Relaxed point defects in TiC (Fm-3m)

Each is one defect in a periodic cell, named by the atoms that it adds and removes. Nearby atoms may have rearranged, and its site needn't be the most stable one. Unless it was free, the lattice is the bulk crystal's, which may come from another functional.

S in place of one C atom (C35STi36), relaxed in LDA:
72
Lattice="0 -4.2608 8.5215 8.5215 0 4.2608 -4.2608 8.5215 0" pbc="T T T"
Ti 2.128 -0.132 2.126
C -0.004 -0.009 2.131
Ti -0.13 2.127 2.137
S 2.134 2.132 2.132
Ti -2.142 4.255 2.13
C -0.004 4.268 2.133
C -2.127 6.363 2.128
Ti 0.004 6.393 2.132
Ti 0 -0.002 4.264
C 2.133 -0.005 4.267
Ti 4.265 0.001 4.263
C 6.395 0.001 4.262
C -0.007 2.132 4.269
C 4.27 2.133 4.269
Ti 6.395 2.132 4.262
C -2.129 4.262 4.261
Ti -0.001 4.264 4.266
C 2.133 4.27 4.272
Ti 4.266 4.266 4.266
C -4.256 6.391 4.262
Ti -2.125 6.378 4.254
C 0.004 6.393 4.262
Ti 2.135 6.407 4.271
C 4.264 6.393 4.262
Ti 2.128 2.138 4.396
Ti 0.012 -2.127 6.378
C 2.138 -2.129 6.362
C 0.003 0.002 6.392
Ti 2.134 0.002 6.392
C 4.265 0.002 6.393
Ti 6.381 -0.007 6.394
C -2.128 2.134 6.391
Ti -0.006 2.133 6.406
C 2.13 2.133 6.422
Ti 4.256 2.131 6.407
C 6.365 2.129 6.393
Ti -2.123 4.251 6.381
C 0.004 4.263 6.392
Ti 2.13 4.275 6.404
C 4.264 4.261 6.395
Ti 0.013 6.392 6.379
C 2.135 6.392 6.394
Ti 4.252 6.381 6.388
Ti 2.14 -2.134 8.389
C -0.002 -2.13 8.516
C 4.275 -2.128 8.516
Ti 6.406 -2.124 8.511
C -2.127 0.002 8.523
Ti 0.002 0.003 8.522
C 2.135 0.009 8.517
Ti 4.268 0.006 8.521
C 6.395 0.002 8.523
Ti -2.128 2.119 8.514
C 0.003 2.133 8.522
Ti 2.132 2.147 8.531
C 4.263 2.135 8.523
Ti 6.383 2.128 8.535
Ti -4.259 4.259 8.519
C -2.127 4.256 8.512
Ti 0.008 4.261 8.519
C 2.136 4.263 8.524
Ti 4.264 4.263 8.523
Ti 4.398 -2.123 10.648
C 6.424 -2.125 10.653
C 4.271 0.012 10.654
Ti 6.408 0.011 10.652
Ti 2.139 0.136 10.659
Ti 4.276 2.144 10.657
C 2.134 2.162 10.657
C 0.01 4.257 10.652
Ti 2.149 4.271 10.655
C 4.265 4.264 10.651
